Relaxed point defects in AgCuHgSnTe4 (I-4)

Each is one defect in a periodic cell, named by the atoms that it adds and removes. Nearby atoms may have rearranged, and its site needn't be the most stable one. Unless it was free, the lattice is the bulk crystal's, which may come from another functional.

One interstitial H atom (Ag6Cu6HHg6Sn6Te24, charge +1), loosely relaxed in r2SCAN:
49
Lattice="3.2039 -9.6116 -6.245 3.2039 9.6116 -6.245 9.6116 -3.2039 6.245" pbc="T T T"
Ag 6.412 -0.002 -12.444
Sn 9.597 -0.004 -9.359
Hg 6.41 3.162 -9.367
Hg 6.392 -3.223 -9.33
Te 7.947 -1.499 -7.652
Te 4.846 -4.898 -7.626
Te 4.831 1.519 -7.648
Cu 6.363 -0.01 -6.319
Cu 6.388 -6.371 -6.24
Ag 3.194 -3.179 -6.208
Ag 9.584 -3.206 -6.192
Cu 12.856 -0.007 -6.209
Ag 3.188 3.205 -6.179
Cu 6.397 6.437 -6.219
H 8.719 2.491 -5.391
Te 4.924 -7.946 -4.818
Te 7.896 -4.891 -4.789
Te 14.317 -4.878 -4.8
Te 11.362 -1.582 -4.829
Te 4.922 -1.533 -4.8
Te 4.914 4.874 -4.813
Te 7.736 1.303 -4.574
Hg 9.655 -6.407 -3.099
Sn 6.423 -3.204 -3.111
Sn 12.829 -3.238 -3.094
Hg 3.193 -0.022 -3.079
Sn 12.839 3.187 -3.099
Hg 9.586 6.438 -3.056
Sn 6.328 3.281 -3.014
Hg 9.857 -0.191 -2.918
Te 11.167 -11.105 -1.384
Te 8.117 -8.177 -1.414
Te 4.693 -4.666 -1.427
Te 11.136 -4.67 -1.379
Te 1.654 -1.715 -1.379
Te 8.038 -1.698 -1.354
Te 4.712 1.715 -1.365
Te 11.161 1.752 -1.355
Te 8.07 4.708 -1.358
Ag 6.715 -6.128 -0.334
Cu 9.605 -3.163 0.02
Cu 9.6 3.228 0.038
Ag 6.384 0.021 0.073
Te 11.114 -8.073 1.44
Te 8.134 1.655 1.449
Te 8.146 -4.699 1.506
Te 4.687 -1.672 1.452
Te 11.106 -1.671 1.465
Sn 9.619 -0.005 3.155

One interstitial H atom (Ag6Cu6HHg6Sn6Te24, charge -1), loosely relaxed in r2SCAN:
49
Lattice="3.2039 -9.6116 -6.245 3.2039 9.6116 -6.245 9.6116 -3.2039 6.245" pbc="T T T"
Hg 6.432 -3.208 -9.378
Te 7.99 -1.481 -7.69
Te 4.915 1.527 -7.726
Te 4.914 -4.871 -7.625
Cu 6.459 0.049 -6.333
Cu 6.442 -6.366 -6.218
Ag 9.659 -3.194 -6.243
Ag 3.27 -3.098 -6.238
Ag 3.315 3.119 -6.129
Te 14.328 -4.866 -4.85
Te 11.398 -1.511 -4.877
Te 7.904 1.616 -4.892
Te 4.955 -7.941 -4.815
Te 7.934 -4.833 -4.786
Te 4.995 -1.464 -4.821
Te 4.971 4.881 -4.819
Hg 9.547 -0.05 -3.293
Hg 3.18 -6.313 -3.24
Sn 6.468 -9.595 -3.126
Sn 6.407 -3.183 -3.113
Sn 12.843 -3.19 -3.145
Sn 6.452 3.224 -3.096
Hg 3.281 -0.058 -2.985
Sn 12.65 3.056 -2.964
Hg 9.545 -6.367 -2.949
Te 4.723 -4.67 -1.452
Te 11.183 -11.08 -1.408
Te 11.176 -4.609 -1.39
Te 1.67 -1.724 -1.438
Te 8.04 -1.667 -1.436
Te 4.806 1.759 -1.366
Te 8.142 4.735 -1.433
Te 8.016 -8.097 -1.311
Te 10.756 1.275 -1.061
H 9.748 0.163 -0.2
Cu 9.694 -9.534 -0.024
Cu 3.217 -3.163 -0.031
Cu 9.654 -3.069 -0.033
Ag 0.056 0.004 -0.007
Ag 6.432 -6.242 0.059
Ag 6.444 0.036 0.108
Cu 9.522 3.232 0.094
Te 11.13 -7.946 1.378
Te 8.271 -4.707 1.395
Te 4.729 -1.686 1.444
Te 11.169 -1.714 1.554
Te 8.037 1.741 1.612
Hg 6.56 -3.238 3.055
Sn 9.66 0.024 3.167

One interstitial H atom (Ag6Cu6HHg6Sn6Te24, charge -3), loosely relaxed in r2SCAN:
49
Lattice="3.2039 -9.6116 -6.245 3.2039 9.6116 -6.245 9.6116 -3.2039 6.245" pbc="T T T"
Hg 6.38 -3.262 -9.422
Te 4.914 1.498 -7.757
Te 7.945 -1.516 -7.726
Te 4.953 -4.857 -7.586
Ag 9.666 -3.162 -6.253
Cu 6.474 0.05 -6.328
Cu 6.485 -6.356 -6.186
Ag 3.313 -3.096 -6.197
Ag 3.33 3.105 -6.153
Te 14.386 -4.898 -4.908
Te 11.364 -1.448 -4.873
Te 7.958 1.574 -4.885
Te 4.938 4.926 -4.876
Te 4.965 -7.939 -4.818
Te 8.015 -4.856 -4.77
Te 4.965 -1.388 -4.799
Hg 3.178 -6.348 -3.207
Sn 6.416 -3.178 -3.177
Sn 12.827 -3.23 -3.209
Hg 9.524 -0.087 -3.233
Sn 6.455 -9.605 -3.103
Sn 6.407 3.205 -3.146
Sn 12.628 3.02 -2.971
Hg 9.546 -6.349 -2.891
Hg 3.289 -0.032 -2.921
Te 4.725 -4.671 -1.465
Te 1.638 -1.726 -1.459
Te 8.114 4.757 -1.482
Te 11.178 -11.049 -1.431
Te 11.193 -4.642 -1.366
Te 8.032 -1.711 -1.394
Te 8.009 -8.08 -1.288
Te 4.809 1.729 -1.327
Te 10.717 1.263 -0.995
Cu 3.214 -3.153 -0.081
H 9.731 0.16 -0.105
Cu 9.696 -9.526 -0.029
Cu 9.691 -3.095 -0.012
Ag 0.045 0.049 -0.046
Ag 6.423 -6.22 0.078
Ag 6.463 0.019 0.146
Cu 9.481 3.276 0.077
Te 11.151 -7.954 1.386
Te 8.269 -4.696 1.42
Te 4.705 -1.692 1.441
Te 11.29 -1.805 1.522
Te 7.941 1.854 1.577
Hg 6.56 -3.213 3.097
Sn 9.693 0.06 3.052

One interstitial H atom (Ag6Cu6HHg6Sn6Te24, charge -2, atomic moments summing to 0.7 μB), loosely relaxed in r2SCAN:
49
Lattice="3.2039 -9.6116 -6.245 3.2039 9.6116 -6.245 9.6116 -3.2039 6.245" pbc="T T T"
Hg 6.407 -3.239 -9.401
Te 7.972 -1.5 -7.709
Te 4.909 1.506 -7.739
Te 4.925 -4.859 -7.601
Cu 6.472 0.05 -6.33
Cu 6.451 -6.366 -6.209
Ag 9.661 -3.185 -6.244
Ag 3.276 -3.093 -6.217
Ag 3.323 3.115 -6.141
Te 14.364 -4.88 -4.874
Te 11.385 -1.486 -4.875
Te 7.932 1.601 -4.891
Te 4.956 4.908 -4.851
Te 4.958 -7.938 -4.806
Te 7.963 -4.847 -4.781
Te 4.99 -1.436 -4.817
Hg 9.539 -0.064 -3.279
Hg 3.173 -6.328 -3.214
Sn 12.832 -3.216 -3.172
Sn 6.463 -9.599 -3.113
Sn 6.415 -3.18 -3.14
Sn 6.425 3.214 -3.121
Hg 3.291 -0.046 -2.979
Sn 12.642 3.051 -2.961
Hg 9.545 -6.358 -2.937
Te 4.729 -4.67 -1.455
Te 1.667 -1.717 -1.451
Te 8.128 4.734 -1.452
Te 11.177 -11.074 -1.407
Te 11.172 -4.623 -1.377
Te 8.034 -1.68 -1.419
Te 4.801 1.743 -1.351
Te 8.015 -8.091 -1.302
Te 10.738 1.266 -1.036
H 9.742 0.156 -0.174
Cu 3.223 -3.154 -0.052
Cu 9.695 -9.529 -0.024
Cu 9.664 -3.073 -0.023
Ag 0.061 0.022 -0.021
Ag 6.437 -6.231 0.069
Ag 6.45 0.034 0.12
Cu 9.512 3.251 0.094
Te 11.137 -7.949 1.389
Te 8.267 -4.693 1.411
Te 4.722 -1.684 1.447
Te 11.226 -1.753 1.535
Te 7.997 1.792 1.596
Hg 6.554 -3.229 3.083
Sn 9.674 0.037 3.122

One interstitial Na atom (Ag6Cu6Hg6NaSn6Te24, charge -1, atomic moments summing to 1.4 μB), relaxed in r2SCAN:
49
Lattice="3.2039 -9.6116 -6.245 3.2039 9.6116 -6.245 9.6116 -3.2039 6.245" pbc="T T T"
Hg 6.498 -3.221 -9.356
Te 7.95 -1.475 -7.665
Te 4.936 -4.982 -7.649
Te 4.925 1.551 -7.632
Ag 9.641 -3.165 -6.262
Cu 6.441 0.031 -6.25
Ag 3.214 3.228 -6.254
Cu 6.481 -6.443 -6.213
Ag 3.243 -3.221 -6.196
Te 7.948 -4.857 -4.863
Te 14.441 -4.859 -4.904
Te 4.971 -1.538 -4.853
Te 11.26 -1.436 -4.856
Te 4.943 -7.936 -4.832
Te 7.941 1.533 -4.815
Te 4.937 4.867 -4.839
Hg 9.558 -6.442 -3.17
Sn 6.428 -3.232 -3.153
Sn 12.833 -3.108 -3.165
Hg 3.217 -0.06 -3.171
Sn 6.43 -9.636 -3.149
Hg 3.224 -6.426 -3.132
Hg 9.617 0.021 -3.085
Sn 6.42 3.187 -3.14
Hg 9.602 6.359 -3.108
Na 12.828 -6.456 -3.035
Te 1.712 -1.752 -1.459
Te 4.711 1.69 -1.48
Te 11.084 -11.186 -1.37
Te 8.082 -8.118 -1.441
Te 4.766 -4.714 -1.441
Te 11.103 -4.717 -1.41
Te 8.085 -1.739 -1.437
Te 11.148 1.721 -1.405
Te 8.057 4.688 -1.409
Ag 6.323 -0.08 -0.115
Ag 0.123 0.034 -0.098
Cu 9.609 -9.595 -0.02
Ag 6.43 -6.417 -0.009
Cu 3.227 -3.234 -0.025
Cu 9.579 -3.221 0.012
Cu 9.617 3.226 0.011
Te 11.198 -1.765 1.337
Te 8.021 1.628 1.286
Te 11.134 -8.109 1.403
Te 8.11 -4.751 1.428
Te 4.714 -1.72 1.413
Sn 9.62 -6.442 3.097
Sn 9.591 -0.159 3.064

One interstitial Na atom (Ag12Cu12Hg12NaSn12Te48, charge +1), relaxed in r2SCAN:
97
Lattice="-9.6116 -9.6116 -6.245 9.6116 -9.6116 -6.245 6.4078 -6.4078 12.49" pbc="T T T"
Te 1.716 -17.556 -11.084
Hg 0.008 -16.03 -9.357
Te -4.865 -14.316 -7.657
Te 1.544 -14.312 -7.664
Te 1.644 -20.612 -7.54
Ag 3.205 -16.021 -6.252
Cu 0.001 -12.826 -6.254
Cu 6.395 -12.803 -6.294
Cu -0.017 -19.189 -6.195
Ag -3.2 -16.02 -6.235
Ag 3.193 -9.617 -6.24
Te -1.484 -7.966 -4.86
Te 4.946 -20.754 -4.821
Te 1.493 -17.655 -4.803
Te -1.484 -14.358 -4.832
Te 4.919 -14.382 -4.793
Te -4.918 -11.284 -4.838
Te 1.486 -11.287 -4.84
Te 7.909 -11.239 -4.821
Te 4.925 -7.966 -4.843
Na 8.151 -14.38 -4.672
Hg -3.257 -6.478 -3.209
Hg 3.23 -6.391 -3.153
Hg 3.154 -19.29 -3.142
Sn -0.011 -16.006 -3.104
Hg -3.189 -12.815 -3.129
Hg 3.174 -12.801 -3.103
Sn -6.368 -9.58 -3.147
Sn -0.012 -9.633 -3.143
Sn 6.382 -9.606 -3.094
Sn 6.262 -16.153 -2.998
Hg 9.819 -12.594 -3.02
Te 8.054 -14.551 -1.467
Te 1.724 -8.19 -1.475
Te -1.677 -4.699 -1.528
Te 4.741 -23.913 -1.429
Te -1.669 -17.512 -1.419
Te 1.657 -14.528 -1.402
Te -1.665 -11.098 -1.417
Te 4.753 -11.13 -1.398
Te -4.729 -8.115 -1.413
Te 8.066 -8.129 -1.41
Te 4.637 -17.607 -1.307
Ag 0.073 -6.475 -0.187
Ag 6.417 -19.262 0.05
Cu 9.593 -16.011 -0.017
Ag -6.365 -12.852 0.048
Ag -0.009 -12.811 0.001
Ag 6.425 -12.844 0.002
Cu -3.18 -9.594 0.006
Cu 3.225 -9.642 0.02
Cu 3.204 -3.209 -0.011
Cu 3.159 -16.015 0.054
Te 4.681 -20.911 1.439
Te 1.681 -17.579 1.437
Te 8.125 -17.562 1.413
Te -1.719 -14.478 1.403
Te 4.691 -14.479 1.421
Te 11.092 -14.487 1.41
Te 1.707 -11.16 1.414
Te 8.12 -11.165 1.417
Te 4.696 -8.073 1.411
Te -1.722 -8.032 1.439
Te 1.715 -4.75 1.415
Sn 3.198 -19.23 3.129
Sn 9.606 -19.238 3.112
Hg -0.007 -15.998 3.124
Hg 6.4 -16.035 3.12
Hg 12.82 -16.022 3.109
Sn -3.193 -12.823 3.123
Sn 3.199 -12.817 3.12
Sn 9.599 -12.836 3.121
Hg 0.014 -9.623 3.122
Hg 6.407 -9.623 3.122
Sn 3.205 -6.437 3.13
Te 4.862 -17.747 4.827
Te 11.254 -17.731 4.815
Te 1.541 -14.301 4.826
Te 7.942 -14.321 4.825
Te 11.255 -11.359 4.836
Te -1.543 -11.322 4.823
Te 4.86 -11.331 4.822
Te 1.528 -7.896 4.835
Te 4.867 -4.923 4.807
Ag -3.19 -16.003 6.216
Ag 3.195 -16.03 6.228
Cu -0.001 -12.813 6.232
Cu 6.405 -12.821 6.225
Cu 12.818 -12.827 6.244
Ag 3.205 -9.607 6.226
Ag 9.602 -9.621 6.23
Cu 6.405 -6.405 6.233
Te 1.488 -11.266 7.635
Te 7.895 -11.286 7.643
Te 4.917 -7.946 7.642
Sn 6.444 -9.583 9.329
Te 8.077 -8.122 11.07

One interstitial O atom (Ag6Cu6Hg6OSn6Te24, charge -2), relaxed in r2SCAN:
49
Lattice="3.2039 -9.6116 -6.245 3.2039 9.6116 -6.245 9.6116 -3.2039 6.245" pbc="T T T"
Sn 9.618 -0.018 -9.363
Hg 6.372 -3.316 -9.254
Hg 6.449 3.263 -9.258
Te 7.915 -1.463 -7.654
Te 4.834 1.524 -7.653
Te 4.871 -5.019 -7.615
Cu 6.339 6.415 -6.257
Cu 6.397 -6.535 -6.245
Ag 3.293 -3.262 -6.188
Ag 9.644 -3.085 -6.244
Cu 6.369 0.042 -6.242
Ag 9.538 3.246 -6.211
O 9.605 -6.419 -6.103
Te 8.273 -5.213 -5.071
Te 4.883 -7.955 -4.772
Te 14.353 -4.89 -4.799
Te 4.955 -1.563 -4.812
Te 11.355 -1.509 -4.766
Te 7.864 1.555 -4.778
Te 4.913 4.852 -4.78
Sn 6.55 -3.427 -3.341
Hg 3.215 0.023 -3.241
Sn 12.834 -3.23 -3.118
Sn 12.804 3.182 -3.137
Hg 9.517 -0.05 -3.037
Sn 6.392 3.203 -3.027
Hg 9.638 -6.405 -2.825
Te 11.254 -11.042 -1.477
Te 1.642 -1.719 -1.465
Te 4.686 1.586 -1.478
Te 8.133 4.842 -1.516
Te 4.757 -4.613 -1.41
Te 7.994 -1.779 -1.445
Te 11.129 1.715 -1.418
Te 8.019 -8.167 -1.31
Te 11.232 -4.657 -1.296
Cu 9.651 3.32 -0.101
Cu 9.667 -9.665 -0.03
Cu 9.599 -3.136 -0.019
Ag 6.411 -0.093 0.008
Ag 0.009 0.009 -0.021
Ag 12.775 0 0.069
Te 7.78 2.026 1.15
Te 11.11 -8.1 1.429
Te 8.161 -4.76 1.37
Te 4.663 -1.685 1.409
Te 11.047 -1.646 1.449
Sn 9.498 0.25 2.915
Hg 6.529 -3.159 3.129

One interstitial O atom (Ag6Cu6Hg6OSn6Te24, charge -1, atomic moments summing to 0.8 μB), loosely relaxed in r2SCAN:
49
Lattice="3.2039 -9.6116 -6.245 3.2039 9.6116 -6.245 9.6116 -3.2039 6.245" pbc="T T T"
Hg 6.438 3.056 -9.372
Hg 6.555 -3.074 -9.259
Te 8.145 -1.318 -7.798
Te 4.908 -4.851 -7.685
Te 4.872 1.423 -7.632
Ag 9.551 -3.135 -6.289
Cu 6.484 -0.079 -6.29
Cu 6.336 6.228 -6.324
Cu 6.386 -6.335 -6.214
Ag 3.199 3.124 -6.225
Cu 12.878 -0.047 -6.127
Ag 9.562 3.247 -6.08
Te 4.935 -7.96 -4.868
Te 7.908 -4.819 -4.793
Te 14.362 -4.845 -4.802
Te 4.94 -1.564 -4.849
Te 11.328 -1.577 -4.779
Te 7.859 1.494 -4.775
Te 4.863 4.81 -4.793
O 8.408 -8.463 -4.377
Sn 6.9 -9.362 -3.375
Hg 9.432 -6.708 -3.19
Sn 12.806 -3.26 -3.092
Sn 6.399 -3.199 -3.084
Hg 9.577 -0.062 -3.069
Hg 3.306 -0.007 -3.104
Sn 6.397 3.188 -3.085
Hg 9.636 6.329 -3.012
Te 4.752 -4.792 -1.452
Te 11.039 -4.763 -1.527
Te 11.173 -11.082 -1.417
Te 1.696 -1.737 -1.418
Te 4.736 1.741 -1.365
Te 11.215 1.685 -1.436
Te 7.97 -1.649 -1.271
Te 8.057 4.653 -1.325
Te 8.06 -8.108 -1.115
Ag 12.782 -6.362 -0.068
Cu 9.607 -3.237 -0.028
Ag 0.026 -0.005 -0.028
Cu 9.753 3.225 -0.026
Ag 6.301 -0.024 0.327
Te 11.208 -8.105 1.447
Te 4.647 -2.011 1.43
Te 11.118 -1.754 1.439
Te 8.332 1.655 1.395
Te 8.168 -4.759 1.491
Sn 9.689 -6.458 3.114
Sn 9.704 -0.011 3.131

One interstitial O atom (Ag12Cu12Hg12OSn12Te48), relaxed in r2SCAN:
97
Lattice="-9.6116 -9.6116 -6.245 9.6116 -9.6116 -6.245 6.4078 -6.4078 12.49" pbc="T T T"
Te 1.744 -17.584 -11.075
Hg -0.04 -16.076 -9.425
Te 1.474 -14.265 -7.759
Te 1.516 -20.716 -7.701
Te -4.856 -14.297 -7.66
Ag 3.092 -16.023 -6.367
Cu 6.286 -12.626 -6.424
Cu 0.012 -19.223 -6.253
Cu 0.007 -12.805 -6.25
Ag -3.2 -16.018 -6.247
Cu -6.394 -12.811 -6.243
Ag -3.202 -9.598 -6.219
Ag 3.153 -9.581 -6.206
Ag 9.609 -9.642 -6.203
Te 4.695 -14.133 -5.179
Te 7.845 -11.301 -4.862
Te 4.95 -20.777 -4.839
Te 1.491 -17.683 -4.847
Te -1.467 -14.364 -4.844
Te -4.908 -11.275 -4.82
Te 1.478 -11.272 -4.816
Te -1.493 -7.924 -4.813
Te 4.922 -7.945 -4.831
O 6.152 -15.213 -4.485
Hg 3.185 -19.287 -3.174
Hg 9.581 -12.849 -3.169
Sn 0.019 -16.016 -3.125
Hg -3.196 -12.846 -3.145
Hg 3.281 -12.825 -3.135
Sn -6.382 -9.614 -3.099
Sn -0.001 -9.602 -3.125
Sn 6.409 -9.618 -3.135
Hg -3.183 -6.396 -3.078
Hg 3.214 -6.411 -3.115
Sn 6.718 -16.336 -2.955
Te 4.781 -23.905 -1.397
Te -1.645 -17.5 -1.422
Te 4.69 -17.52 -1.449
Te 1.68 -14.512 -1.432
Te 8.09 -14.505 -1.363
Te -1.662 -11.109 -1.443
Te 4.758 -11.096 -1.414
Te -4.733 -8.109 -1.377
Te 1.66 -8.118 -1.414
Te 8.063 -8.132 -1.423
Te -1.706 -4.646 -1.358
Ag -6.386 -12.768 -0.059
Ag 6.37 -19.21 -0.013
Cu -3.181 -16.01 0.001
Cu 3.179 -16.017 0.013
Cu 9.645 -15.995 0.014
Ag -0.002 -12.813 -0.018
Cu -3.173 -9.613 0.007
Cu 3.222 -9.602 -0.004
Ag -0.018 -6.39 0.008
Ag 6.39 -12.793 0.056
Te 4.68 -20.883 1.406
Te 1.711 -17.57 1.412
Te 8.124 -17.55 1.369
Te -1.701 -14.468 1.419
Te 4.719 -14.52 1.422
Te 11.124 -14.413 1.379
Te 1.799 -11.224 1.398
Te 8.135 -11.14 1.418
Te -1.515 -8.256 1.429
Te 4.699 -8.064 1.421
Te 1.729 -4.747 1.408
Hg 12.909 -15.908 3.021
Sn 3.212 -19.216 3.125
Sn 9.603 -19.199 3.077
Hg 6.44 -16.06 3.124
Hg -0.003 -16.029 3.122
Sn 3.255 -12.866 3.138
Sn -3.174 -12.81 3.139
Sn 9.614 -12.816 3.119
Hg 6.41 -9.61 3.128
Sn 3.205 -6.411 3.128
Hg 0.16 -9.767 3.179
Te 11.214 -17.544 4.661
Te 4.861 -17.722 4.837
Te 1.546 -14.313 4.826
Te 7.936 -14.29 4.814
Te 4.87 -11.321 4.834
Te 11.267 -11.328 4.829
Te 1.558 -7.893 4.848
Te 4.876 -4.923 4.822
Te -1.533 -11.322 4.866
Cu 6.413 -12.81 6.248
Cu 12.814 -12.819 6.239
Cu 0.016 -12.82 6.252
Ag 3.202 -9.616 6.27
Ag 9.597 -9.622 6.253
Te 1.499 -11.281 7.677
Te 7.894 -11.277 7.683
Te 4.957 -7.961 7.652
Sn 6.398 -9.628 9.399
Te 8.073 -8.126 11.076

One interstitial F atom (Ag6Cu6FHg6Sn6Te24, charge +1), loosely relaxed in r2SCAN:
49
Lattice="3.2039 -9.6116 -6.245 3.2039 9.6116 -6.245 9.6116 -3.2039 6.245" pbc="T T T"
Hg 6.42 -3.292 -9.35
Sn 9.59 -0.022 -9.349
Hg 6.412 3.178 -9.329
Te 7.919 -1.522 -7.656
Te 4.82 -4.908 -7.628
Te 4.836 1.486 -7.636
Ag 9.583 -3.233 -6.252
Cu 6.269 -0.114 -6.262
Cu 6.308 -6.373 -6.163
Cu 12.874 -0.093 -6.225
Ag 3.205 3.23 -6.222
Cu 6.427 6.366 -6.225
Ag 3.229 9.558 -6.238
F 8.123 2.786 -5.508
Te 11.374 -1.645 -4.86
Te 4.873 -7.98 -4.785
Te 7.879 -4.881 -4.815
Te 14.345 -4.922 -4.808
Te 4.803 -1.609 -4.808
Te 4.963 4.806 -4.804
Te 7.571 1.121 -4.506
Hg 9.637 -6.422 -3.166
Sn 12.856 -3.276 -3.107
Sn 6.405 -3.197 -3.137
Hg 3.141 -0.008 -3.076
Hg 9.581 6.376 -3.107
Hg 9.914 -0.136 -3.017
Sn 6.27 3.177 -2.942
Te 8.176 -8.234 -1.459
Te 11.182 -11.172 -1.418
Te 4.759 -4.675 -1.444
Te 11.084 -4.653 -1.432
Te 1.675 -1.777 -1.385
Te 8.023 -1.622 -1.439
Te 11.186 1.767 -1.401
Te 8.071 4.653 -1.383
Te 4.607 1.692 -1.289
Ag 6.896 -6.102 -0.499
Ag 12.688 -6.422 -0.045
Cu 9.586 -3.102 -0.029
Cu 9.614 3.195 0.035
Ag 6.343 0.001 0.074
Te 11.094 -8.128 1.432
Te 8.164 -4.678 1.438
Te 11.113 -1.648 1.427
Te 8.135 1.626 1.416
Te 4.666 -1.706 1.451
Sn 9.645 -6.402 3.084
Sn 9.61 -0.022 3.142

One interstitial Cl atom (Ag6ClCu6Hg6Sn6Te24, charge -1), relaxed in r2SCAN:
49
Lattice="3.2039 -9.6116 -6.245 3.2039 9.6116 -6.245 9.6116 -3.2039 6.245" pbc="T T T"
Hg 6.467 -3.249 -9.141
Te 4.876 1.527 -7.694
Te 8.027 -1.464 -7.605
Te 4.832 -4.953 -7.487
Ag 9.683 -3.299 -6.301
Ag 15.963 -3.168 -6.255
Cu 6.371 -0.003 -6.317
Cu 6.448 -6.443 -6.226
Ag 3.228 3.113 -6.203
Ag 9.534 3.224 -6.237
Te 11.301 -1.541 -4.904
Te 7.834 1.526 -4.874
Te 4.938 -7.987 -4.839
Te 7.9 -4.856 -4.845
Te 4.904 -1.523 -4.838
Te 5.018 4.857 -4.774
Te 14.318 -4.774 -4.724
Hg 3.211 -6.407 -3.183
Sn 6.406 -3.189 -3.167
Sn 12.794 -3.118 -3.151
Hg 9.601 0.002 -3.247
Sn 6.434 -9.625 -3.137
Hg 9.553 -6.429 -3.122
Hg 3.134 -0.084 -3.092
Sn 6.456 3.193 -3.106
Hg 9.599 6.367 -3.054
Te 11.158 1.708 -1.649
Te 11.143 -11.078 -1.474
Te 4.721 -4.666 -1.476
Te 11.124 -4.67 -1.492
Te 8.048 -1.669 -1.481
Te 4.71 1.698 -1.475
Te 8.017 -8.093 -1.395
Te 1.576 -1.757 -1.402
Te 8.167 4.576 -1.364
Cu 9.589 -9.611 -0.081
Cu 9.54 -3.216 -0.112
Ag 12.771 -6.333 -0.006
Cu 3.185 -3.203 -0.039
Ag 6.311 -0.05 -0.03
Cu 9.691 3.11 0.158
Te 11.091 -8.085 1.339
Te 8.064 -4.721 1.35
Te 11.05 -1.848 1.411
Te 4.675 -1.721 1.428
Te 7.927 1.622 1.42
Cl 11.255 1.559 1.537
Sn 9.598 -6.392 2.989
Sn 9.682 0.054 3.045

One interstitial Cl atom (Ag6ClCu6Hg6Sn6Te24, charge +1), relaxed in r2SCAN:
49
Lattice="3.2039 -9.6116 -6.245 3.2039 9.6116 -6.245 9.6116 -3.2039 6.245" pbc="T T T"
Hg 6.426 -3.287 -9.378
Sn 9.57 -0.012 -9.403
Hg 6.362 3.102 -9.389
Te 4.592 1.467 -7.84
Te 4.82 -4.903 -7.686
Te 7.842 -1.442 -7.723
Cu 6.113 -0.073 -6.498
Cu 6.384 -6.394 -6.343
Cu 6.368 6.413 -6.243
Ag 9.383 -3.068 -6.134
Cl 6.893 1.849 -5.475
Te 11.462 -1.643 -5.002
Te 4.931 -7.934 -4.868
Te 14.377 -4.912 -4.876
Te 4.886 4.854 -4.852
Te 7.829 -4.909 -4.829
Te 4.878 -1.581 -4.844
Te 9.212 1.837 -3.685
Hg 9.409 -0.947 -3.345
Hg 9.572 -6.515 -3.199
Sn 12.736 -3.397 -3.237
Hg 3.224 0.039 -3.185
Sn 6.238 -3.357 -3.124
Sn 6.534 3.214 -3.131
Hg 9.559 6.464 -3.023
Te 11.062 -4.763 -1.474
Te 4.76 1.751 -1.502
Te 11.056 1.903 -1.534
Te 11.181 -11.04 -1.433
Te 8.011 -8.121 -1.436
Te 4.621 -4.809 -1.365
Te 1.733 -1.63 -1.402
Te 7.846 -1.875 -1.337
Te 7.917 4.911 -1.317
Cu 9.641 -9.507 -0.09
Ag 6.636 -6.191 -0.067
Cu 9.649 -3.173 -0.072
Cu 9.531 3.414 -0.083
Ag 12.817 -12.777 -0.015
Ag 12.763 -6.412 -0.005
Ag 6.332 0.064 0.013
Ag 12.759 0.062 -0.044
Te 8.145 1.698 1.323
Te 11.08 -8.064 1.438
Te 4.681 -1.674 1.417
Te 11.092 -1.624 1.356
Te 8.193 -4.57 1.505
Sn 9.714 -6.271 3.103
Sn 9.603 0.034 3.054

One interstitial Cl atom (Ag6ClCu6Hg6Sn6Te24, atomic moments summing to 0.7 μB), relaxed in r2SCAN:
49
Lattice="3.2039 -9.6116 -6.245 3.2039 9.6116 -6.245 9.6116 -3.2039 6.245" pbc="T T T"
Hg 6.458 -3.307 -9.398
Sn 9.563 -0.026 -9.388
Hg 6.335 3.09 -9.353
Te 4.562 1.435 -7.841
Te 4.827 -4.899 -7.688
Te 7.844 -1.472 -7.72
Cu 6.107 -0.097 -6.515
Ag 3.224 -9.577 -6.255
Cu 6.366 -6.404 -6.331
Ag 9.401 -3.088 -6.134
Cl 6.982 1.817 -5.618
Te 11.421 -1.591 -4.98
Te 4.798 4.884 -4.96
Te 4.916 -7.929 -4.83
Te 7.815 -4.905 -4.837
Te 14.399 -4.895 -4.842
Te 4.866 -1.572 -4.847
Te 9.21 1.86 -3.689
Sn 12.709 -3.375 -3.275
Hg 9.379 -0.9 -3.325
Hg 9.565 -6.511 -3.216
Hg 3.264 0.098 -3.163
Sn 6.536 3.25 -3.2
Sn 6.225 -3.354 -3.124
Hg 9.525 6.421 -2.981
Te 11.057 -4.758 -1.492
Te 4.763 1.768 -1.473
Te 11.079 1.923 -1.533
Te 11.179 -11.054 -1.427
Te 8.02 -8.119 -1.442
Te 1.757 -1.602 -1.423
Te 4.636 -4.824 -1.348
Te 7.833 -1.875 -1.327
Te 7.952 4.878 -1.256
Cu 9.649 -9.511 -0.091
Cu 9.653 -3.171 -0.084
Ag 12.701 0.055 -0.108
Ag 12.757 -6.409 -0.021
Ag 6.637 -6.228 0.008
Cu 3.175 -3.191 -0.023
Ag 6.322 0.061 0.031
Cu 9.584 3.389 -0.024
Te 8.154 1.688 1.329
Te 11.088 -8.062 1.442
Te 4.679 -1.691 1.438
Te 11.092 -1.627 1.358
Te 8.208 -4.555 1.52
Sn 9.73 -6.265 3.112
Sn 9.607 0.025 3.066
